Relaxed structures from a DFT study of these cases:
- a Ge dangling bond (backed by three O) with added H near the interface of nitrided GeO2 on Ge(001)
- a Ge dangling bond (backed by three O) near the interface of nitrided GeO2 on Ge(001)

They can include metastable forms and reference structures, such as a clean host or a free molecule. Learned potentials proposed many of the starting structures, and made any amorphous part.

A periodic cell (Ge125H5N8O56, charge -1), relaxed in r2SCAN:
194
Lattice="11.3532 0 0 0 11.3532 0 0.4159 -0.037 28.0251" pbc="T T T"
O 5.485 0.067 0.226
O 5.672 5.44 0.186
O 0.151 6.184 0.216
Ge 6.963 6.527 0.79
Ge 4.521 10.024 0.789
Ge 1.204 0.912 0.86
Ge 10.664 10.574 0.95
Ge 9.573 3.549 1.045
Ge 4.482 4.375 0.998
Ge 1.528 7.051 1.024
Ge 7.722 1.914 1.211
Ge 5.908 8.439 2.066
Ge 0.186 2.718 2.206
Ge 8.643 5.51 2.243
Ge 0.189 8.671 2.242
Ge 8.819 0.053 2.323
Ge 2.959 11.245 2.255
Ge 5.827 2.839 2.38
Ge 2.967 5.652 2.389
Ge 10.087 7.09 3.538
Ge 7.336 9.86 3.55
Ge 4.394 1.341 3.656
Ge 1.557 4.157 3.673
Ge 4.459 7.139 3.656
Ge 10.171 1.424 3.816
Ge 7.235 4.257 3.815
Ge 1.619 9.899 3.791
Ge 0.148 5.657 5.015
Ge 8.703 8.473 5.044
Ge 5.884 11.276 5.008
Ge 2.993 2.769 5.099
Ge 5.838 5.727 5.142
Ge 3.059 8.49 5.144
Ge 8.7 2.836 5.169
Ge 0.214 11.34 5.187
Ge 7.271 1.356 6.489
Ge 4.411 4.237 6.491
Ge 10.116 4.289 6.529
Ge 1.6 7.03 6.48
Ge 7.282 7.127 6.535
Ge 4.48 9.927 6.52
Ge 10.116 9.891 6.512
Ge 1.608 1.408 6.589
Ge 5.849 2.807 7.881
Ge 3.01 5.642 7.938
Ge 8.706 5.705 7.93
Ge 0.201 8.47 7.899
Ge 3.055 11.336 7.941
Ge 8.699 11.325 7.928
Ge 0.178 2.862 7.957
Ge 5.87 8.524 7.968
Ge 4.451 1.411 9.344
Ge 7.263 4.261 9.282
Ge 1.634 9.883 9.324
Ge 10.101 1.427 9.362
Ge 1.603 4.252 9.387
Ge 4.433 7.079 9.366
Ge 10.136 7.103 9.352
Ge 7.296 9.938 9.373
Ge 8.652 2.895 10.741
Ge 0.207 11.309 10.708
Ge 5.872 0.013 10.76
Ge 3.036 2.815 10.766
Ge 0.2 5.708 10.777
Ge 5.88 5.653 10.752
Ge 3.032 8.502 10.813
Ge 8.72 8.516 10.767
Ge 1.627 1.346 12.139
Ge 7.219 1.495 12.163
Ge 4.46 4.237 12.172
Ge 10.074 4.337 12.154
Ge 7.306 7.088 12.174
Ge 4.507 9.931 12.206
Ge 10.145 9.931 12.167
Ge 1.593 7.099 12.252
Ge 11.47 2.794 13.395
Ge 8.707 0.09 13.45
Ge 3.095 -0.008 13.618
Ge 3.065 5.632 13.585
Ge 5.944 8.501 13.629
Ge 5.795 2.834 13.692
Ge 8.72 5.778 13.682
Ge 11.497 8.521 13.679
Ge 1.547 4.109 14.781
Ge 10.096 1.457 14.895
Ge 7.407 10.046 14.926
Ge 7.32 4.25 15.001
Ge 4.493 7.065 15.01
Ge 1.644 9.961 15.006
Ge 4.4 1.38 15.204
Ge 10.011 7.269 15.274
Ge 0.366 5.743 16.129
Ge 0.273 0.165 16.27
Ge 2.771 8.198 16.299
Ge 2.544 2.57 16.43
Ge 8.747 2.858 16.37
Ge 6.076 5.811 16.403
O 1.737 6.793 16.447
Ge 5.992 11.3 16.47
Ge 9.109 9.329 16.573
O 7.253 7.09 16.856
N 1.187 1.502 17.217
H 9.672 3.72 17.224
N 10.482 10.398 17.262
O 4.922 10.184 17.361
N 3.107 3.865 17.678
O 11.556 4.907 17.694
Ge 7.24 1.586 17.809
O 5.615 5.249 18.018
O 3.076 8.335 18.03
O 5.697 2.451 18.056
N 8.071 9.41 18.136
Ge 4.729 3.82 18.526
Ge 7.285 7.801 18.481
Ge 1.633 4.453 18.644
Ge 4.488 9.101 18.671
O 11.394 8.058 18.874
Ge 11.189 9.819 18.9
O 1.313 10.704 18.928
Ge 1.344 1.242 19.082
O 5.667 7.895 19.094
N 8.105 1.115 19.391
O 3.107 1.181 19.361
O 8.257 6.78 19.476
Ge 8.396 10.618 19.545
O 1.218 3.065 19.571
O 1.865 5.861 19.656
O 8.623 3.942 19.923
Ge 0.536 6.914 20.105
O 9.98 10.165 20.139
O 4.071 9.777 20.201
O 4.659 3.815 20.277
O 11.55 1.08 20.438
Ge 3.731 0.073 20.543
Ge 8.86 5.568 20.546
O 7.137 10.072 20.619
O 10.563 5.932 20.717
Ge 8.294 2.391 20.776
O 5.262 0.861 20.882
Ge 5.177 2.54 21.374
O 1.213 7.821 21.43
Ge 11.309 2.447 21.527
H 11.302 3.947 21.506
O 6.867 2.776 21.767
O 9.571 2.082 21.903
O 2.76 0.044 21.988
O 8.067 5.665 22.115
Ge 7.171 9.942 22.353
O 8.158 8.493 22.563
O 3.97 2.61 22.668
O 1.049 2.119 22.932
H 5.777 9.932 22.925
Ge 2.649 1.465 23.003
O 5.712 7.231 22.973
O 8.167 11.237 23.022
Ge 7.454 6.994 23.059
Ge 1.531 7.386 23.075
O 1.645 5.609 23.282
O 3.076 8.061 23.559
O 11.556 8.211 23.891
Ge 4.497 7.272 24.221
O 3.024 0.811 24.596
O 4.198 5.587 24.619
Ge 2.525 5.088 24.741
Ge 8.55 11.306 24.721
O 7.753 6.816 24.754
O 9.375 1.452 25.119
O 9.409 9.825 25.147
H 7.216 4.024 25.151
Ge 11.089 9.318 25.158
O 0.486 10.906 25.196
O 2.593 3.429 25.288
O 6.959 11.214 25.517
N 8.135 4.138 25.56
O 10.372 5.815 25.682
O 4.945 8.146 25.682
Ge 2.072 -0.032 25.79
Ge 8.627 5.833 25.876
O 1.817 6.229 25.858
O 5.06 1.909 26.17
O 2.632 9.715 26.172
Ge 8.901 2.683 26.297
Ge 3.442 2.515 26.568
Ge 11.631 6.609 26.569
O 11.343 8.345 26.608
Ge 6.358 0.898 26.799
Ge 3.918 8.815 26.953
N 2.273 1.187 27.144
O 10.224 3.336 27.276
N 7.762 1.831 27.43
O 8.369 6.733 27.368
H 10.491 10.274 27.601
O 3.708 3.663 27.875
O 3.162 7.505 27.859

A periodic cell (Ge125H5N8O56, charge -1), relaxed in r2SCAN:
194
Lattice="11.3532 0 0 0 11.3532 0 0.4159 -0.037 28.0251" pbc="T T T"
O 5.495 0.079 0.187
O 5.651 5.519 0.229
O 0.083 6.24 0.224
Ge 4.498 10.059 0.754
Ge 1.188 0.965 0.856
Ge 6.936 6.602 0.861
Ge 9.551 3.61 1.049
Ge 4.463 4.438 1.013
Ge 1.484 7.093 0.995
Ge 10.64 10.618 0.951
Ge 7.708 1.961 1.206
Ge 5.86 8.496 2.095
Ge 0.156 2.759 2.213
Ge 0.164 8.708 2.239
Ge 2.944 11.279 2.241
Ge 8.791 0.094 2.325
Ge 8.612 5.547 2.28
Ge 5.804 2.875 2.377
Ge 2.923 5.702 2.385
Ge 10.068 7.124 3.552
Ge 7.308 9.9 3.562
Ge 4.372 1.372 3.655
Ge 1.532 4.193 3.679
Ge 4.417 7.174 3.666
Ge 10.146 1.453 3.82
Ge 7.209 4.275 3.834
Ge 1.601 9.929 3.784
Ge 0.12 5.682 5.03
Ge 5.856 11.306 5.021
Ge 2.966 2.795 5.101
Ge 5.8 5.749 5.143
Ge 8.673 8.5 5.052
Ge 0.189 0.007 5.183
Ge 8.672 2.85 5.184
Ge 3.022 8.514 5.155
Ge 7.246 1.372 6.507
Ge 4.384 4.257 6.501
Ge 10.088 4.302 6.54
Ge 1.572 7.05 6.496
Ge 7.247 7.143 6.536
Ge 4.452 9.943 6.529
Ge 10.091 9.911 6.516
Ge 1.581 1.422 6.589
Ge 3.019 -0.011 7.946
Ge 5.82 2.822 7.893
Ge 8.663 5.713 7.932
Ge 0.165 8.484 7.911
Ge 8.673 11.333 7.942
Ge 0.147 2.864 7.964
Ge 2.98 5.653 7.952
Ge 5.839 8.533 7.98
Ge 4.42 1.413 9.342
Ge 7.236 4.266 9.301
Ge 10.092 7.106 9.348
Ge 1.6 9.889 9.339
Ge 10.076 1.426 9.382
Ge 1.574 4.247 9.392
Ge 4.404 7.084 9.384
Ge 7.272 9.94 9.385
Ge 0.176 11.304 10.74
Ge 5.84 0.017 10.759
Ge 3.005 2.799 10.772
Ge 8.627 2.893 10.761
Ge 5.845 5.647 10.774
Ge 11.5 5.696 10.759
Ge 2.994 8.502 10.829
Ge 8.689 8.509 10.781
Ge 1.609 1.335 12.168
Ge 7.185 1.488 12.173
Ge 4.428 4.205 12.184
Ge 10.052 4.332 12.174
Ge 1.534 7.07 12.231
Ge 7.277 7.081 12.19
Ge 4.477 9.938 12.208
Ge 10.121 9.905 12.195
Ge 11.457 2.791 13.422
Ge 8.656 0.06 13.454
Ge 2.979 5.583 13.55
Ge 5.886 8.487 13.621
Ge 3.081 -0.016 13.656
Ge 5.773 2.821 13.724
Ge 8.69 5.763 13.7
Ge 11.473 8.466 13.705
Ge 10.038 1.457 14.874
Ge 1.504 4.103 14.859
Ge 4.395 7.017 14.925
Ge 7.341 10.023 14.929
Ge 7.292 4.249 15.033
Ge 1.657 9.885 15.014
Ge 4.385 1.375 15.265
Ge 9.982 7.213 15.314
Ge 11.574 0.097 16.156
Ge 0.334 5.702 16.253
Ge 5.946 5.808 16.343
Ge 8.731 2.856 16.38
Ge 2.783 8.118 16.366
Ge 2.525 2.564 16.515
Ge 9.06 9.29 16.531
Ge 5.975 11.271 16.524
O 1.675 6.777 16.602
O 6.909 7.278 16.711
N 1.236 1.334 17.194
H 9.687 3.698 17.212
N 10.471 10.329 17.186
O 4.972 10.173 17.502
Ge 7.251 1.569 17.814
O 11.536 4.74 17.762
O 5.371 5.282 17.941
O 5.727 2.498 18.027
N 2.959 3.623 18.019
O 3.29 8.144 18.052
N 8.112 9.348 18.145
Ge 7.336 7.707 18.385
Ge 4.708 3.795 18.594
O 8.49 6.452 18.718
Ge 1.603 0.63 18.828
Ge 4.63 8.98 18.75
Ge 11.124 9.634 18.782
O 1.416 10.234 18.756
Ge 1.539 4.452 18.86
O 11.227 7.896 18.858
O 3.264 0.934 19.248
O 5.845 7.843 19.259
N 8.184 1.064 19.357
O 1.843 5.989 19.617
Ge 8.427 10.558 19.556
O 8.62 3.904 19.712
O 0.498 0.918 20.143
O 10.071 10.193 20.073
O 0.895 3.593 20.229
Ge 8.753 5.602 20.239
Ge 0.431 6.873 20.183
O 4.808 3.785 20.341
O 4.165 9.693 20.263
Ge 3.97 0.013 20.573
Ge 8.484 2.41 20.635
O 10.429 5.906 20.732
O 7.262 10.013 20.708
O 5.452 0.886 20.808
Ge 11.649 2.292 21.188
O 7.493 6.14 21.267
Ge 5.429 2.538 21.413
O 1.112 7.847 21.453
O 9.95 2.303 21.614
O 7.137 2.722 21.768
O 2.937 0.106 21.965
Ge 7.381 9.812 22.453
O 1.267 2.25 22.661
O 4.253 2.573 22.735
O 8.359 8.402 22.704
Ge 2.841 1.533 22.975
Ge 7.647 6.8 23.037
O 5.844 7.19 22.953
H 5.986 9.895 23.025
O 8.339 11.219 23.014
Ge 1.586 7.464 23.087
O 1.669 5.685 23.297
H 8.75 5.742 23.26
O 3.177 8.071 23.485
O 11.655 8.343 23.922
Ge 4.634 7.299 24.174
O 3.017 0.89 24.584
Ge 8.594 0.056 24.73
O 4.212 5.66 24.685
Ge 2.54 5.178 24.766
O 7.474 6.981 24.908
O 9.333 1.618 25.079
Ge 11.108 9.402 25.193
O 0.483 11.011 25.201
O 2.621 3.489 25.253
O 9.438 9.947 25.259
O 6.963 -0.023 25.448
H 7.062 4.152 25.414
N 8.023 4.284 25.705
O 10.238 5.958 25.687
O 4.931 8.231 25.655
Ge 2.07 0.05 25.792
Ge 8.474 6.029 25.92
O 1.739 6.231 25.897
O 5.056 1.973 26.187
O 2.62 9.794 26.158
Ge 8.862 2.813 26.309
Ge 3.442 2.598 26.568
Ge 11.545 6.659 26.569
O 11.362 8.414 26.631
Ge 6.363 0.947 26.779
Ge 3.893 8.849 26.916
N 2.273 1.265 27.144
O 10.219 3.402 27.288
N 7.772 1.862 27.425
O 8.381 6.851 27.493
H 10.452 10.321 27.61
O 3.122 7.556 27.841
O 3.695 3.75 27.869

A periodic cell (Ge125H5N8O56, charge +1), relaxed in r2SCAN:
194
Lattice="11.3532 0 0 0 11.3532 0 0.4159 -0.037 28.0251" pbc="T T T"
O 5.664 11.16 0.109
O 5.618 5.567 0.248
Ge 1.36 7.036 0.667
Ge 4.506 9.947 0.705
Ge 6.955 6.628 0.783
Ge 1.229 0.925 0.879
Ge 10.674 10.539 0.938
Ge 9.622 3.552 0.958
Ge 4.479 4.458 1.041
Ge 7.786 1.881 1.152
Ge 5.86 8.441 2.108
Ge 0.187 2.718 2.215
Ge 8.678 5.525 2.15
Ge 0.234 8.636 2.197
Ge 3 11.227 2.226
Ge 8.831 0.028 2.332
Ge 5.859 2.835 2.316
Ge 2.841 5.74 2.282
Ge 10.106 7.083 3.486
Ge 7.314 9.865 3.54
Ge 4.415 1.349 3.61
Ge 1.553 4.191 3.633
Ge 4.382 7.128 3.622
Ge 7.27 4.256 3.735
Ge 1.654 9.864 3.748
Ge 10.174 1.408 3.803
Ge 0.127 5.648 5.02
Ge 8.701 8.458 5.021
Ge 5.881 11.282 5.018
Ge 2.998 2.775 5.067
Ge 5.814 5.694 5.086
Ge 8.701 2.829 5.157
Ge 3.052 8.481 5.171
Ge 0.228 11.305 5.163
Ge 7.272 1.354 6.48
Ge 4.414 4.22 6.472
Ge 10.109 4.264 6.527
Ge 1.586 7.016 6.48
Ge 7.265 7.095 6.487
Ge 4.483 9.914 6.521
Ge 10.115 9.869 6.488
Ge 1.615 1.387 6.551
Ge 5.842 2.788 7.899
Ge 3.004 5.617 7.945
Ge 8.678 5.676 7.931
Ge 0.183 8.449 7.918
Ge 8.697 11.303 7.931
Ge 0.174 2.82 7.956
Ge 5.87 8.489 7.97
Ge 3.045 11.313 7.951
Ge 4.442 1.383 9.344
Ge 7.25 4.235 9.302
Ge 10.111 7.069 9.349
Ge 1.62 9.859 9.334
Ge 10.098 1.389 9.37
Ge 1.598 4.209 9.38
Ge 4.429 7.048 9.371
Ge 7.295 9.904 9.368
Ge 3.022 2.773 10.791
Ge 8.645 2.855 10.773
Ge 5.857 5.614 10.798
Ge 0.175 5.655 10.779
Ge 3.015 8.464 10.839
Ge 8.706 8.476 10.792
Ge 0.195 11.273 10.754
Ge 5.859 11.326 10.773
Ge 1.625 1.308 12.178
Ge 7.198 1.452 12.176
Ge 4.442 4.172 12.21
Ge 10.066 4.295 12.183
Ge 7.294 7.048 12.2
Ge 4.487 9.901 12.218
Ge 10.142 9.867 12.198
Ge 1.577 7.025 12.251
Ge 8.681 0.026 13.473
Ge 11.479 2.765 13.462
Ge 3.024 5.559 13.638
Ge 5.775 2.77 13.749
Ge 8.696 5.72 13.726
Ge 11.488 8.416 13.721
Ge 5.903 8.455 13.653
Ge 3.088 11.308 13.681
Ge 10.044 1.431 14.896
Ge 1.515 4.074 14.91
Ge 7.344 10.008 14.934
Ge 7.29 4.199 15.041
Ge 4.457 7.006 15.017
Ge 1.652 9.853 15.011
Ge 4.378 1.346 15.297
Ge 9.992 7.171 15.323
Ge 11.57 0.058 16.193
Ge 0.327 5.652 16.342
Ge 8.719 2.811 16.41
Ge 6.017 5.756 16.444
Ge 2.764 8.104 16.4
Ge 2.511 2.543 16.589
O 1.673 6.746 16.573
Ge 9.052 9.253 16.55
Ge 5.969 11.228 16.557
O 7.194 7.031 16.891
N 1.226 1.295 17.22
N 10.467 10.279 17.207
H 9.663 3.656 17.259
O 4.959 10.045 17.421
Ge 7.229 1.541 17.862
O 11.551 4.727 17.874
O 5.698 2.457 18.033
O 5.391 5.227 18.009
N 2.949 3.617 18.085
O 3.179 8.159 18.104
N 8.079 9.354 18.139
Ge 7.323 7.735 18.52
Ge 4.702 3.748 18.656
Ge 4.556 8.969 18.76
Ge 11.102 9.579 18.821
O 1.381 10.206 18.806
Ge 1.567 0.601 18.871
O 11.185 7.833 18.863
Ge 1.555 4.449 18.985
O 3.248 0.89 19.219
O 5.74 7.783 19.211
N 8.188 1.073 19.398
O 8.407 6.732 19.4
Ge 8.421 10.563 19.551
O 1.84 6.006 19.73
O 8.555 3.954 19.869
O 0.423 0.941 20.131
O 10.038 10.152 20.097
Ge 0.412 6.894 20.251
O 4.167 9.694 20.277
O 1.048 3.558 20.391
O 4.853 3.753 20.396
Ge 3.945 0.014 20.581
Ge 8.823 5.546 20.59
O 7.191 9.945 20.607
Ge 8.477 2.392 20.717
O 5.449 0.856 20.793
O 10.531 5.808 20.872
Ge 0.316 2.253 21.27
O 0.909 8.035 21.442
Ge 5.427 2.48 21.472
O 9.961 2.327 21.662
O 7.129 2.647 21.849
O 2.877 0.125 21.925
O 7.879 5.693 22.051
Ge 7.198 9.947 22.361
O 8.104 8.478 22.722
O 1.227 2.137 22.772
O 4.252 2.487 22.776
O 5.553 7.306 22.825
O 8.22 11.32 22.826
H 5.801 10.038 22.918
Ge 2.834 1.463 23.068
Ge 7.259 6.988 23.061
Ge 1.328 8.17 23.136
O 3.066 8.376 23.196
H 1.838 4.533 23.276
O 0.45 9.619 23.581
Ge 4.278 7.424 24.026
O 0.948 6.85 24.189
Ge 8.471 0.228 24.544
O 3.873 5.824 24.547
O 3.019 0.611 24.567
Ge 2.399 4.851 24.634
O 7.354 6.614 24.737
O 9.177 1.811 24.836
Ge 11.018 9.766 25.138
O 9.318 10.172 25.136
O 6.847 0.076 25.245
O 3.048 3.25 25.162
O 10.094 5.889 25.491
O 4.797 8.344 25.454
O 11.666 11.305 25.737
Ge 2.033 0.098 25.907
H 6.911 4.097 25.897
Ge 8.433 5.953 25.927
O 1.438 5.246 26.028
Ge 11.632 6.617 25.953
N 7.885 4.245 26.133
O 11.251 8.39 26.164
Ge 8.882 2.76 26.303
O 2.478 9.805 26.283
O 5.207 1.994 26.473
Ge 3.563 2.586 26.678
Ge 6.453 0.817 26.779
Ge 3.823 8.819 26.83
N 2.403 1.268 27.243
O 10.309 3.28 27.219
O 8.162 7.033 27.308
N 7.979 1.574 27.376
O 3.017 7.401 27.495
H 10.468 10.043 27.662
O 3.69 3.786 27.941
O 11.678 6.511 27.858

A periodic cell (Ge125H5N8O56, charge -1), relaxed in r2SCAN:
194
Lattice="11.3532 0 0 0 11.3532 0 0.4159 -0.037 28.0251" pbc="T T T"
O 5.66 11.138 0.116
O 5.633 5.557 0.26
Ge 1.361 7.042 0.705
Ge 4.494 9.942 0.743
Ge 6.957 6.626 0.817
Ge 1.221 0.926 0.903
Ge 9.61 3.555 0.985
Ge 10.671 10.547 0.97
Ge 4.487 4.458 1.073
Ge 7.778 1.885 1.181
Ge 5.861 8.438 2.124
Ge 0.177 2.72 2.227
Ge 8.677 5.528 2.171
Ge 0.249 8.645 2.196
Ge 2.993 11.236 2.245
Ge 8.829 0.043 2.342
Ge 5.858 2.842 2.328
Ge 2.842 5.734 2.28
Ge 10.117 7.087 3.505
Ge 4.422 1.352 3.633
Ge 1.555 4.188 3.649
Ge 4.381 7.123 3.643
Ge 7.317 9.869 3.56
Ge 10.174 1.411 3.829
Ge 7.27 4.258 3.761
Ge 1.654 9.867 3.774
Ge 0.137 5.649 5.018
Ge 8.703 8.454 5.018
Ge 5.881 11.282 5.021
Ge 2.996 2.777 5.067
Ge 5.816 5.696 5.088
Ge 8.7 2.833 5.163
Ge 3.056 8.478 5.171
Ge 0.229 11.309 5.166
Ge 7.272 1.355 6.495
Ge 4.416 4.22 6.484
Ge 10.112 4.271 6.535
Ge 1.59 7.015 6.493
Ge 7.264 7.098 6.497
Ge 4.48 9.917 6.532
Ge 10.116 9.868 6.498
Ge 1.614 1.391 6.563
Ge 0.175 2.826 7.95
Ge 5.842 2.789 7.893
Ge 3.006 5.617 7.941
Ge 8.68 5.68 7.922
Ge 0.184 8.449 7.909
Ge 3.043 11.317 7.944
Ge 8.699 11.303 7.923
Ge 5.869 8.492 7.962
Ge 4.44 1.385 9.348
Ge 7.253 4.239 9.302
Ge 1.62 9.859 9.335
Ge 10.099 1.392 9.372
Ge 1.599 4.211 9.385
Ge 4.428 7.052 9.377
Ge 10.115 7.07 9.351
Ge 7.295 9.905 9.369
Ge 0.195 11.273 10.738
Ge 3.022 2.774 10.781
Ge 8.648 2.861 10.755
Ge 5.859 5.617 10.781
Ge 0.18 5.66 10.768
Ge 3.015 8.468 10.828
Ge 8.704 8.476 10.776
Ge 5.858 11.328 10.755
Ge 1.622 1.306 12.172
Ge 7.201 1.453 12.163
Ge 4.437 4.183 12.203
Ge 10.072 4.296 12.178
Ge 7.295 7.05 12.196
Ge 4.49 9.907 12.216
Ge 10.139 9.867 12.189
Ge 1.577 7.031 12.254
Ge 8.679 0.033 13.443
Ge 11.476 2.762 13.438
Ge 3.028 5.565 13.622
Ge 5.908 8.461 13.632
Ge 5.775 2.774 13.718
Ge 8.703 5.725 13.707
Ge 11.482 8.422 13.7
Ge 3.087 11.308 13.665
Ge 10.047 1.423 14.88
Ge 1.506 4.077 14.893
Ge 7.357 10.012 14.921
Ge 7.288 4.203 15.021
Ge 4.465 7.014 15.014
Ge 1.647 9.852 15.004
Ge 4.375 1.358 15.28
Ge 9.996 7.175 15.323
Ge 11.565 0.054 16.166
Ge 0.33 5.657 16.309
Ge 8.722 2.816 16.378
Ge 6.02 5.75 16.423
Ge 2.759 8.097 16.366
Ge 9.052 9.243 16.523
Ge 5.969 11.244 16.514
Ge 2.51 2.547 16.555
O 1.703 6.712 16.588
O 7.23 6.989 16.905
N 1.217 1.302 17.201
H 9.659 3.658 17.237
N 10.459 10.284 17.199
O 4.955 10.088 17.419
Ge 7.23 1.545 17.824
O 11.542 4.739 17.857
O 5.392 5.219 17.994
O 5.695 2.444 18.055
N 2.944 3.616 18.066
O 3.166 8.187 18.077
N 8.074 9.354 18.122
Ge 7.321 7.739 18.51
Ge 4.694 3.747 18.637
Ge 4.548 8.986 18.726
Ge 1.556 0.61 18.844
Ge 11.098 9.584 18.801
O 1.377 10.213 18.811
O 11.185 7.838 18.874
Ge 1.551 4.457 18.952
O 3.23 0.906 19.224
O 5.727 7.794 19.177
N 8.183 1.078 19.374
O 8.384 6.785 19.47
Ge 8.419 10.567 19.523
O 1.84 6.004 19.722
O 8.536 3.975 19.862
O 0.412 0.95 20.109
O 10.033 10.155 20.081
Ge 0.416 6.892 20.252
O 4.161 9.693 20.256
O 1.038 3.568 20.365
O 4.834 3.755 20.384
Ge 3.927 0.009 20.568
Ge 8.818 5.555 20.604
O 7.197 9.962 20.6
Ge 8.463 2.397 20.688
O 5.433 0.846 20.792
O 10.53 5.806 20.871
Ge 11.659 2.264 21.24
Ge 5.41 2.477 21.451
O 0.918 8.005 21.467
O 9.95 2.342 21.635
O 7.114 2.645 21.823
O 2.868 0.109 21.922
O 7.898 5.683 22.086
Ge 7.211 9.951 22.352
O 1.216 2.14 22.744
O 8.111 8.475 22.705
O 4.234 2.483 22.756
O 8.228 11.317 22.843
O 5.564 7.294 22.854
H 5.813 10.031 22.909
Ge 2.817 1.456 23.053
Ge 7.274 6.989 23.081
Ge 1.34 8.148 23.161
O 3.079 8.361 23.206
H 1.853 4.528 23.29
O 0.452 9.593 23.597
Ge 4.288 7.42 24.057
O 0.98 6.837 24.23
Ge 8.478 0.211 24.566
O 2.991 0.615 24.556
O 3.881 5.816 24.567
Ge 2.405 4.842 24.655
O 7.385 6.653 24.763
O 9.18 1.794 24.86
O 9.328 10.149 25.139
O 3.065 3.246 25.172
Ge 11.03 9.749 25.16
O 6.859 0.051 25.267
O 10.104 5.892 25.508
O 4.798 8.339 25.483
O 11.668 11.299 25.737
Ge 2.034 0.103 25.919
H 6.906 4.1 25.903
O 1.432 5.209 26.045
Ge 8.444 5.951 25.953
Ge 11.644 6.599 26.002
N 7.89 4.24 26.094
O 11.263 8.379 26.188
Ge 8.873 2.752 26.325
O 2.493 9.808 26.259
O 5.196 1.952 26.443
Ge 3.569 2.578 26.694
Ge 6.453 0.802 26.798
Ge 3.815 8.817 26.86
O 10.294 3.283 27.236
N 2.399 1.27 27.254
O 8.171 7.022 27.334
N 7.967 1.575 27.395
O 2.978 7.398 27.475
H 10.483 10.068 27.679
O 3.717 3.778 27.946
O 11.683 6.489 27.884
